Relaxed structures from a DFT study of the reaction BH3(g) + H* → BH2* + H2(g) (exchange with a surface group; the two bonds swap partners) at a surface Si atom on H-covered Si(001)-2×1, strained by −1.5% in its plane

They can include metastable forms and reference structures, such as a clean host or a free molecule. Learned potentials proposed many of the starting structures, and made any amorphous part.

A slab (BH49Si112), relaxed in r2SCAN+rVV10 with the first 64 atoms held:
162
Lattice="15.1441 0 0 0 15.1441 0 0 0 25" pbc="T T F"
H 1.893 0.771 6
H 5.679 0.771 6
H 9.465 0.771 6
H 13.251 0.771 6
H 1.893 3.015 6
H 5.679 3.015 6
H 9.465 3.015 6
H 13.251 3.015 6
H 1.893 4.557 6
H 5.679 4.557 6
H 9.465 4.557 6
H 13.251 4.557 6
H 1.893 6.801 6
H 5.679 6.801 6
H 9.465 6.801 6
H 13.251 6.801 6
H 1.893 8.343 6
H 5.679 8.343 6
H 9.465 8.343 6
H 13.251 8.343 6
H 1.893 10.587 6
H 5.679 10.587 6
H 9.465 10.587 6
H 13.251 10.587 6
H 1.893 12.129 6
H 5.679 12.129 6
H 9.465 12.129 6
H 13.251 12.129 6
H 1.893 14.373 6
H 5.679 14.373 6
H 9.465 14.373 6
H 13.251 14.373 6
Si 1.893 1.893 6.98
Si 5.679 1.893 6.98
Si 9.465 1.893 6.98
Si 13.251 1.893 6.98
Si 1.893 5.679 6.98
Si 5.679 5.679 6.98
Si 9.465 5.679 6.98
Si 13.251 5.679 6.98
Si 1.893 9.465 6.98
Si 5.679 9.465 6.98
Si 9.465 9.465 6.98
Si 13.251 9.465 6.98
Si 1.893 13.251 6.98
Si 5.679 13.251 6.98
Si 9.465 13.251 6.98
Si 13.251 13.251 6.98
Si 0 1.893 8.354
Si 3.786 1.893 8.354
Si 7.572 1.893 8.354
Si 11.358 1.893 8.354
Si 0 5.679 8.354
Si 3.786 5.679 8.354
Si 7.572 5.679 8.354
Si 11.358 5.679 8.354
Si 0 9.465 8.354
Si 3.786 9.465 8.354
Si 7.572 9.465 8.354
Si 11.358 9.465 8.354
Si 0 13.251 8.354
Si 3.786 13.251 8.354
Si 7.572 13.251 8.354
Si 11.358 13.251 8.354
Si 3.82 0 9.727
Si 7.54 0 9.726
Si 11.392 0 9.726
Si 15.111 0 9.726
Si 3.815 3.784 9.721
Si 7.548 3.788 9.731
Si 11.386 3.789 9.732
Si 15.114 3.784 9.72
Si 3.813 7.572 9.723
Si 7.538 7.572 9.723
Si 11.392 7.572 9.727
Si 15.109 7.572 9.724
Si 3.815 11.36 9.721
Si 7.548 11.356 9.731
Si 11.386 11.355 9.732
Si 15.114 11.361 9.721
Si 1.893 0 11.019
Si 9.466 0 11.02
Si 1.892 3.784 11.018
Si 9.466 3.803 11.047
Si 1.889 7.572 11.019
Si 9.461 7.572 11.02
Si 9.465 11.342 11.047
Si 1.892 11.36 11.018
Si 5.681 0 11.18
Si 13.252 0 11.179
Si 5.676 3.774 11.165
Si 13.257 3.779 11.168
Si 5.676 7.572 11.167
Si 13.253 7.572 11.179
Si 5.676 11.37 11.165
Si 13.257 11.365 11.168
Si 1.893 1.892 12.354
Si 9.467 1.893 12.359
Si 1.889 5.677 12.351
Si 9.484 5.713 12.392
Si 9.483 9.431 12.392
Si 1.889 9.467 12.351
Si 1.893 13.252 12.354
Si 9.467 13.251 12.359
Si 5.682 1.892 12.593
Si 13.251 1.893 12.589
Si 5.661 5.669 12.561
Si 13.256 5.665 12.575
Si 5.66 9.475 12.562
Si 13.256 9.479 12.575
Si 5.682 13.251 12.593
Si 13.25 13.251 12.589
Si 0.097 5.677 13.849
Si 3.684 5.675 13.845
Si 0.097 9.467 13.849
Si 3.683 9.469 13.846
Si 0.099 1.893 13.852
Si 3.687 1.893 13.852
Si 7.675 1.895 13.859
Si 11.26 1.897 13.857
Si 7.629 5.657 13.85
Si 11.294 5.698 13.87
Si 11.292 9.446 13.87
Si 7.629 9.488 13.851
Si 7.675 13.249 13.859
Si 11.26 13.247 13.857
Si 0.1 13.251 13.852
Si 3.687 13.251 13.852
Si 0.692 0 15.094
Si 3.094 0 15.095
Si 8.268 0 15.099
Si 10.671 0 15.097
Si 0.692 3.787 15.094
Si 3.093 3.786 15.093
Si 8.275 3.785 15.106
Si 10.676 3.796 15.095
Si 0.692 7.572 15.089
Si 3.097 7.572 15.084
Si 8.103 7.572 15.065
Si 10.677 11.348 15.095
Si 0.691 11.358 15.093
Si 3.093 11.359 15.093
Si 8.275 11.36 15.107
Si 11.078 7.572 15.249
H 12.248 7.575 16.187
H 0.135 -0.001 16.478
H 3.652 0 16.479
H 7.711 0 16.483
H 11.227 0.001 16.482
H 0.135 3.787 16.479
H 3.654 3.792 16.476
H 7.714 3.788 16.488
H 11.223 3.784 16.484
H 0.148 7.571 16.478
H 3.659 7.572 16.467
B 9.391 7.568 16.492
H 0.135 11.357 16.478
H 3.654 11.354 16.476
H 7.713 11.356 16.488
H 11.224 11.358 16.483
H 9.516 6.526 17.084
H 9.517 8.606 17.091

A slab (BH51Si112), relaxed in r2SCAN+rVV10 with the first 64 atoms held:
164
Lattice="15.1441 0 0 0 15.1441 0 0 0 25" pbc="T T F"
H 1.893 0.771 6
H 5.679 0.771 6
H 9.465 0.771 6
H 13.251 0.771 6
H 1.893 3.015 6
H 5.679 3.015 6
H 9.465 3.015 6
H 13.251 3.015 6
H 1.893 4.557 6
H 5.679 4.557 6
H 9.465 4.557 6
H 13.251 4.557 6
H 1.893 6.801 6
H 5.679 6.801 6
H 9.465 6.801 6
H 13.251 6.801 6
H 1.893 8.343 6
H 5.679 8.343 6
H 9.465 8.343 6
H 13.251 8.343 6
H 1.893 10.587 6
H 5.679 10.587 6
H 9.465 10.587 6
H 13.251 10.587 6
H 1.893 12.129 6
H 5.679 12.129 6
H 9.465 12.129 6
H 13.251 12.129 6
H 1.893 14.373 6
H 5.679 14.373 6
H 9.465 14.373 6
H 13.251 14.373 6
Si 1.893 1.893 6.98
Si 5.679 1.893 6.98
Si 9.465 1.893 6.98
Si 13.251 1.893 6.98
Si 1.893 5.679 6.98
Si 5.679 5.679 6.98
Si 9.465 5.679 6.98
Si 13.251 5.679 6.98
Si 1.893 9.465 6.98
Si 5.679 9.465 6.98
Si 9.465 9.465 6.98
Si 13.251 9.465 6.98
Si 1.893 13.251 6.98
Si 5.679 13.251 6.98
Si 9.465 13.251 6.98
Si 13.251 13.251 6.98
Si 0 1.893 8.354
Si 3.786 1.893 8.354
Si 7.572 1.893 8.354
Si 11.358 1.893 8.354
Si 0 5.679 8.354
Si 3.786 5.679 8.354
Si 7.572 5.679 8.354
Si 11.358 5.679 8.354
Si 0 9.465 8.354
Si 3.786 9.465 8.354
Si 7.572 9.465 8.354
Si 11.358 9.465 8.354
Si 0 13.251 8.354
Si 3.786 13.251 8.354
Si 7.572 13.251 8.354
Si 11.358 13.251 8.354
Si 3.819 0 9.726
Si 7.54 0 9.726
Si 11.391 0 9.726
Si 15.112 0 9.726
Si 3.816 3.785 9.725
Si 7.538 3.786 9.726
Si 11.392 3.785 9.724
Si 15.112 3.786 9.727
Si 3.817 7.572 9.726
Si 7.539 7.572 9.726
Si 11.392 7.572 9.725
Si 15.113 7.572 9.727
Si 3.816 11.359 9.725
Si 7.538 11.358 9.726
Si 11.392 11.359 9.724
Si 15.112 11.358 9.727
Si 1.893 0 11.021
Si 9.466 0 11.02
Si 1.893 3.787 11.022
Si 9.466 3.783 11.016
Si 1.893 7.572 11.023
Si 9.466 7.572 11.017
Si 1.893 11.357 11.022
Si 9.466 11.361 11.016
Si 5.679 0 11.179
Si 13.252 0 11.177
Si 5.675 3.784 11.176
Si 13.251 3.786 11.178
Si 5.678 7.572 11.178
Si 13.252 7.572 11.179
Si 5.675 11.36 11.176
Si 13.251 11.358 11.178
Si 9.476 5.677 12.348
Si 9.476 9.468 12.348
Si 1.893 1.893 12.355
Si 9.466 1.893 12.355
Si 1.895 5.68 12.359
Si 1.895 9.464 12.359
Si 1.894 13.251 12.355
Si 9.467 13.252 12.355
Si 5.678 1.893 12.592
Si 13.253 1.893 12.59
Si 5.668 5.677 12.588
Si 13.252 5.679 12.592
Si 5.668 9.467 12.589
Si 13.252 9.465 12.592
Si 5.678 13.251 12.592
Si 13.253 13.251 12.59
Si 7.672 5.65 13.828
Si 7.672 9.494 13.828
Si 0.1 1.893 13.854
Si 3.686 1.894 13.855
Si 7.672 1.892 13.852
Si 11.26 1.893 13.853
Si 0.099 5.679 13.854
Si 3.684 5.682 13.865
Si 11.26 5.681 13.857
Si 0.099 9.466 13.854
Si 3.684 9.462 13.865
Si 11.26 9.463 13.857
Si 0.1 13.251 13.854
Si 3.686 13.25 13.856
Si 7.672 13.252 13.852
Si 11.26 13.251 13.853
Si 8.201 7.572 15.031
Si 0.692 0 15.096
Si 3.094 0 15.097
Si 8.265 0 15.095
Si 10.667 0 15.095
Si 0.692 3.786 15.097
Si 3.094 3.785 15.101
Si 8.268 3.78 15.102
Si 10.669 3.786 15.096
Si 0.685 7.572 15.096
Si 3.085 7.572 15.11
Si 10.632 7.572 15.085
Si 0.692 11.358 15.097
Si 3.094 11.359 15.101
Si 8.269 11.364 15.102
Si 10.669 11.359 15.097
H 6.286 7.568 15.749
H 0.134 0 16.48
H 3.651 0.001 16.481
H 7.707 -0.001 16.48
H 11.224 0.001 16.48
H 0.131 3.785 16.48
H 3.65 3.783 16.486
H 7.703 3.786 16.481
H 11.226 3.786 16.481
H 0.12 7.572 16.478
H 3.627 7.572 16.498
H 11.156 7.573 16.484
H 0.131 11.359 16.48
H 3.65 11.362 16.486
H 7.703 11.358 16.482
H 11.226 11.359 16.481
H 8.163 7.562 16.678
B 6.87 7.581 16.822
H 6.713 6.544 17.4
H 6.726 8.633 17.374

A slab (BH51Si112), relaxed in r2SCAN+rVV10 with the first 64 atoms held:
164
Lattice="15.1441 0 0 0 15.1441 0 0 0 25" pbc="T T F"
H 1.893 0.771 6
H 5.679 0.771 6
H 9.465 0.771 6
H 13.251 0.771 6
H 1.893 3.015 6
H 5.679 3.015 6
H 9.465 3.015 6
H 13.251 3.015 6
H 1.893 4.557 6
H 5.679 4.557 6
H 9.465 4.557 6
H 13.251 4.557 6
H 1.893 6.801 6
H 5.679 6.801 6
H 9.465 6.801 6
H 13.251 6.801 6
H 1.893 8.343 6
H 5.679 8.343 6
H 9.465 8.343 6
H 13.251 8.343 6
H 1.893 10.587 6
H 5.679 10.587 6
H 9.465 10.587 6
H 13.251 10.587 6
H 1.893 12.129 6
H 5.679 12.129 6
H 9.465 12.129 6
H 13.251 12.129 6
H 1.893 14.373 6
H 5.679 14.373 6
H 9.465 14.373 6
H 13.251 14.373 6
Si 1.893 1.893 6.98
Si 5.679 1.893 6.98
Si 9.465 1.893 6.98
Si 13.251 1.893 6.98
Si 1.893 5.679 6.98
Si 5.679 5.679 6.98
Si 9.465 5.679 6.98
Si 13.251 5.679 6.98
Si 1.893 9.465 6.98
Si 5.679 9.465 6.98
Si 9.465 9.465 6.98
Si 13.251 9.465 6.98
Si 1.893 13.251 6.98
Si 5.679 13.251 6.98
Si 9.465 13.251 6.98
Si 13.251 13.251 6.98
Si 0 1.893 8.354
Si 3.786 1.893 8.354
Si 7.572 1.893 8.354
Si 11.358 1.893 8.354
Si 0 5.679 8.354
Si 3.786 5.679 8.354
Si 7.572 5.679 8.354
Si 11.358 5.679 8.354
Si 0 9.465 8.354
Si 3.786 9.465 8.354
Si 7.572 9.465 8.354
Si 11.358 9.465 8.354
Si 0 13.251 8.354
Si 3.786 13.251 8.354
Si 7.572 13.251 8.354
Si 11.358 13.251 8.354
Si 3.819 0 9.726
Si 7.54 0 9.726
Si 11.391 0 9.726
Si 15.112 0 9.726
Si 3.816 3.786 9.725
Si 7.538 3.786 9.726
Si 11.392 3.785 9.724
Si 15.112 3.787 9.727
Si 3.817 7.572 9.726
Si 7.539 7.572 9.726
Si 11.393 7.572 9.725
Si 15.113 7.572 9.727
Si 3.816 11.359 9.725
Si 7.538 11.358 9.726
Si 11.392 11.359 9.724
Si 15.112 11.358 9.727
Si 1.893 0 11.021
Si 9.466 0 11.02
Si 1.893 3.787 11.022
Si 9.466 3.783 11.016
Si 1.894 7.572 11.023
Si 9.466 7.572 11.017
Si 1.893 11.357 11.022
Si 9.466 11.362 11.016
Si 5.679 0 11.178
Si 13.252 0 11.177
Si 5.676 3.784 11.177
Si 13.251 3.786 11.178
Si 5.678 7.572 11.178
Si 13.252 7.572 11.179
Si 5.675 11.36 11.176
Si 13.251 11.357 11.178
Si 9.477 5.676 12.348
Si 9.477 9.467 12.347
Si 1.894 1.893 12.355
Si 9.467 1.893 12.355
Si 1.895 5.68 12.359
Si 1.895 9.464 12.359
Si 1.893 13.251 12.355
Si 9.466 13.252 12.355
Si 5.678 1.893 12.592
Si 13.253 1.893 12.59
Si 5.668 5.677 12.589
Si 13.252 5.679 12.591
Si 5.668 9.468 12.588
Si 13.251 9.465 12.592
Si 5.678 13.251 12.591
Si 13.253 13.251 12.59
Si 7.672 5.651 13.828
Si 7.672 9.495 13.827
Si 0.1 1.893 13.854
Si 3.686 1.894 13.856
Si 7.673 1.893 13.852
Si 11.261 1.892 13.853
Si 0.099 5.678 13.854
Si 3.684 5.682 13.866
Si 11.261 5.681 13.856
Si 0.099 9.465 13.854
Si 3.683 9.462 13.865
Si 11.259 9.462 13.858
Si 0.1 13.251 13.854
Si 3.686 13.251 13.855
Si 7.672 13.253 13.852
Si 11.26 13.251 13.853
Si 8.202 7.572 15.031
Si 0.692 0 15.096
Si 3.094 0 15.097
Si 8.265 0.001 15.096
Si 10.667 0 15.095
Si 0.692 3.786 15.097
Si 3.094 3.785 15.102
Si 8.27 3.78 15.102
Si 10.67 3.785 15.096
Si 0.685 7.572 15.096
Si 3.085 7.572 15.111
Si 10.631 7.57 15.086
Si 0.692 11.358 15.097
Si 3.094 11.359 15.101
Si 8.268 11.365 15.101
Si 10.669 11.358 15.096
H 6.277 7.6 15.743
H 0.134 0 16.48
H 3.651 0 16.481
H 7.707 0 16.48
H 11.224 0.001 16.48
H 0.131 3.784 16.48
H 3.65 3.782 16.486
H 7.705 3.785 16.482
H 11.228 3.786 16.481
H 0.12 7.572 16.477
H 3.626 7.573 16.499
H 11.156 7.571 16.485
H 0.132 11.358 16.481
H 3.65 11.362 16.485
H 7.701 11.356 16.48
H 11.225 11.359 16.481
H 8.154 7.557 16.676
B 6.859 7.554 16.816
H 6.699 6.492 17.347
H 6.718 8.58 17.416

A slab (BH51Si112), relaxed in r2SCAN+rVV10 with the first 64 atoms held:
164
Lattice="15.1441 0 0 0 15.1441 0 0 0 25" pbc="T T F"
H 1.893 0.771 6
H 5.679 0.771 6
H 9.465 0.771 6
H 13.251 0.771 6
H 1.893 3.015 6
H 5.679 3.015 6
H 9.465 3.015 6
H 13.251 3.015 6
H 1.893 4.557 6
H 5.679 4.557 6
H 9.465 4.557 6
H 13.251 4.557 6
H 1.893 6.801 6
H 5.679 6.801 6
H 9.465 6.801 6
H 13.251 6.801 6
H 1.893 8.343 6
H 5.679 8.343 6
H 9.465 8.343 6
H 13.251 8.343 6
H 1.893 10.587 6
H 5.679 10.587 6
H 9.465 10.587 6
H 13.251 10.587 6
H 1.893 12.129 6
H 5.679 12.129 6
H 9.465 12.129 6
H 13.251 12.129 6
H 1.893 14.373 6
H 5.679 14.373 6
H 9.465 14.373 6
H 13.251 14.373 6
Si 1.893 1.893 6.98
Si 5.679 1.893 6.98
Si 9.465 1.893 6.98
Si 13.251 1.893 6.98
Si 1.893 5.679 6.98
Si 5.679 5.679 6.98
Si 9.465 5.679 6.98
Si 13.251 5.679 6.98
Si 1.893 9.465 6.98
Si 5.679 9.465 6.98
Si 9.465 9.465 6.98
Si 13.251 9.465 6.98
Si 1.893 13.251 6.98
Si 5.679 13.251 6.98
Si 9.465 13.251 6.98
Si 13.251 13.251 6.98
Si 0 1.893 8.354
Si 3.786 1.893 8.354
Si 7.572 1.893 8.354
Si 11.358 1.893 8.354
Si 0 5.679 8.354
Si 3.786 5.679 8.354
Si 7.572 5.679 8.354
Si 11.358 5.679 8.354
Si 0 9.465 8.354
Si 3.786 9.465 8.354
Si 7.572 9.465 8.354
Si 11.358 9.465 8.354
Si 0 13.251 8.354
Si 3.786 13.251 8.354
Si 7.572 13.251 8.354
Si 11.358 13.251 8.354
Si 3.818 0 9.726
Si 7.54 0 9.726
Si 11.391 -0.001 9.726
Si 15.111 0 9.726
Si 3.817 3.786 9.726
Si 7.539 3.787 9.726
Si 11.388 3.787 9.727
Si 15.11 3.786 9.726
Si 3.817 7.572 9.725
Si 7.539 7.572 9.725
Si 11.392 7.571 9.725
Si 15.112 7.572 9.726
Si 3.819 11.358 9.725
Si 7.54 11.358 9.726
Si 11.392 11.358 9.725
Si 15.114 11.359 9.725
Si 1.893 0 11.02
Si 9.466 -0.001 11.019
Si 1.891 3.786 11.021
Si 9.462 3.788 11.023
Si 1.893 7.572 11.021
Si 9.466 7.571 11.017
Si 1.895 11.358 11.02
Si 9.466 11.359 11.019
Si 13.251 0.001 11.179
Si 5.677 3.785 11.177
Si 13.249 3.787 11.179
Si 5.678 7.573 11.176
Si 13.252 7.572 11.178
Si 5.679 11.358 11.177
Si 13.254 11.362 11.175
Si 5.679 15.142 11.177
Si 9.473 9.463 12.349
Si 1.892 1.893 12.355
Si 9.466 1.892 12.353
Si 1.89 5.679 12.355
Si 9.461 5.683 12.36
Si 1.898 9.465 12.355
Si 1.894 13.251 12.355
Si 9.465 13.25 12.356
Si 5.676 1.891 12.589
Si 13.25 1.894 12.593
Si 5.669 5.68 12.587
Si 13.25 5.679 12.593
Si 5.682 9.464 12.589
Si 13.261 9.469 12.584
Si 5.68 13.249 12.591
Si 13.252 13.252 12.591
Si 7.67 1.883 13.848
Si 7.68 9.449 13.844
Si 11.271 9.48 13.844
Si 0.099 1.893 13.855
Si 3.685 1.893 13.854
Si 11.256 1.896 13.856
Si 0.098 5.679 13.856
Si 3.682 5.679 13.856
Si 7.657 5.662 13.856
Si 11.255 5.682 13.859
Si 0.104 9.466 13.853
Si 3.69 9.465 13.855
Si 7.672 13.241 13.856
Si 0.101 13.251 13.854
Si 3.687 13.251 13.853
Si 11.259 13.254 13.854
Si 0.692 0 15.096
Si 3.094 0 15.096
Si 10.664 0.002 15.097
Si 0.692 3.786 15.097
Si 3.094 3.785 15.098
Si 8.256 3.77 15.099
Si 10.658 3.787 15.101
Si 8.296 7.543 15.093
Si 0.692 7.573 15.096
Si 3.094 7.573 15.098
Si 10.694 7.594 15.093
Si 8.266 11.342 15.093
Si 0.695 11.359 15.096
Si 3.097 11.359 15.096
Si 10.668 11.361 15.096
Si 8.262 15.137 15.095
H 7.248 7.978 16.295
H 0.135 -0.001 16.481
H 3.652 0 16.48
H 7.704 -0.001 16.479
H 11.221 0.002 16.481
H 0.134 3.785 16.482
H 3.652 3.787 16.481
H 7.693 3.763 16.479
H 11.213 3.789 16.486
H 0.134 7.575 16.48
H 3.652 7.572 16.482
H 11.214 7.588 16.489
H 7.706 11.336 16.476
H 0.137 11.357 16.48
H 3.654 11.36 16.481
H 11.228 11.355 16.479
H 8.474 6.368 16.808
B 7.819 7.303 17.238
H 6.787 6.878 17.681
H 8.465 8.099 17.855

A slab (BH49Si112), relaxed in r2SCAN+rVV10 with the first 64 atoms held:
162
Lattice="15.1441 0 0 0 15.1441 0 0 0 25" pbc="T T F"
H 1.893 0.771 6
H 5.679 0.771 6
H 9.465 0.771 6
H 13.251 0.771 6
H 1.893 3.015 6
H 5.679 3.015 6
H 9.465 3.015 6
H 13.251 3.015 6
H 1.893 4.557 6
H 5.679 4.557 6
H 9.465 4.557 6
H 13.251 4.557 6
H 1.893 6.801 6
H 5.679 6.801 6
H 9.465 6.801 6
H 13.251 6.801 6
H 1.893 8.343 6
H 5.679 8.343 6
H 9.465 8.343 6
H 13.251 8.343 6
H 1.893 10.587 6
H 5.679 10.587 6
H 9.465 10.587 6
H 13.251 10.587 6
H 1.893 12.129 6
H 5.679 12.129 6
H 9.465 12.129 6
H 13.251 12.129 6
H 1.893 14.373 6
H 5.679 14.373 6
H 9.465 14.373 6
H 13.251 14.373 6
Si 1.893 1.893 6.98
Si 5.679 1.893 6.98
Si 9.465 1.893 6.98
Si 13.251 1.893 6.98
Si 1.893 5.679 6.98
Si 5.679 5.679 6.98
Si 9.465 5.679 6.98
Si 13.251 5.679 6.98
Si 1.893 9.465 6.98
Si 5.679 9.465 6.98
Si 9.465 9.465 6.98
Si 13.251 9.465 6.98
Si 1.893 13.251 6.98
Si 5.679 13.251 6.98
Si 9.465 13.251 6.98
Si 13.251 13.251 6.98
Si 0 1.893 8.354
Si 3.786 1.893 8.354
Si 7.572 1.893 8.354
Si 11.358 1.893 8.354
Si 0 5.679 8.354
Si 3.786 5.679 8.354
Si 7.572 5.679 8.354
Si 11.358 5.679 8.354
Si 0 9.465 8.354
Si 3.786 9.465 8.354
Si 7.572 9.465 8.354
Si 11.358 9.465 8.354
Si 0 13.251 8.354
Si 3.786 13.251 8.354
Si 7.572 13.251 8.354
Si 11.358 13.251 8.354
Si 3.817 0.001 9.723
Si 7.54 0.001 9.723
Si 11.397 0.002 9.721
Si 15.114 0 9.725
Si 3.818 3.786 9.724
Si 7.54 3.786 9.724
Si 11.396 3.784 9.72
Si 15.116 3.785 9.724
Si 3.816 7.574 9.726
Si 7.539 7.574 9.728
Si 11.384 7.577 9.732
Si 15.11 7.573 9.726
Si 3.819 11.356 9.727
Si 7.539 11.356 9.729
Si 11.383 11.353 9.731
Si 15.112 11.358 9.726
Si 1.894 -0.001 11.02
Si 9.472 0.004 11.007
Si 1.895 3.786 11.02
Si 9.471 3.78 11.009
Si 1.892 7.573 11.021
Si 9.458 7.581 11.035
Si 9.458 11.341 11.037
Si 1.893 11.357 11.021
Si 5.676 0.003 11.171
Si 13.254 0 11.177
Si 5.678 3.786 11.175
Si 13.255 3.782 11.171
Si 5.677 7.58 11.178
Si 13.249 7.575 11.178
Si 5.679 11.352 11.183
Si 13.25 11.36 11.175
Si 9.468 1.891 12.349
Si 9.476 5.67 12.339
Si 9.478 13.258 12.335
Si 1.894 1.893 12.354
Si 1.894 5.679 12.355
Si 1.895 9.465 12.358
Si 9.453 9.458 12.408
Si 1.896 13.25 12.355
Si 5.678 1.894 12.587
Si 13.253 1.893 12.589
Si 5.664 5.683 12.581
Si 13.257 5.674 12.579
Si 5.68 9.462 12.609
Si 13.251 9.471 12.591
Si 5.674 13.255 12.579
Si 13.255 13.252 12.589
Si 7.673 1.895 13.846
Si 11.26 1.892 13.849
Si 0.098 5.676 13.849
Si 7.67 5.668 13.81
Si 11.27 5.669 13.839
Si 7.678 13.272 13.811
Si 11.261 13.254 13.847
Si 0.101 1.892 13.853
Si 3.687 1.893 13.853
Si 3.682 5.682 13.861
Si 0.098 9.467 13.853
Si 3.684 9.461 13.864
Si 7.646 9.467 13.925
Si 11.268 9.47 13.872
Si 3.689 13.25 13.855
Si 0.102 13.25 13.853
Si 0.694 -0.001 15.095
Si 3.096 0 15.095
Si 8.265 0.001 15.083
Si 10.665 0.001 15.091
Si 0.691 3.785 15.094
Si 3.093 3.784 15.097
Si 8.264 3.792 15.081
Si 10.665 3.785 15.089
Si 8.332 7.459 15.132
Si 0.68 7.57 15.091
Si 3.079 7.571 15.105
Si 10.714 7.557 15.1
Si 0.695 11.358 15.097
Si 3.097 11.358 15.101
Si 8.259 11.416 15.097
Si 10.663 11.37 15.102
H 6.021 8.482 16.152
B 7.212 8.545 16.259
H 0.136 0 16.479
H 3.653 0.002 16.48
H 11.221 0 16.476
H 0.133 3.786 16.478
H 3.649 3.783 16.482
H 7.701 3.804 16.464
H 11.219 3.789 16.475
H 11.288 7.54 16.477
H 0.116 7.568 16.474
H 3.613 7.563 16.496
H 0.134 11.359 16.481
H 3.653 11.361 16.485
H 11.217 11.387 16.488
H 7.716 11.574 16.472
H 7.698 15.129 16.464
H 7.702 9.297 17.043
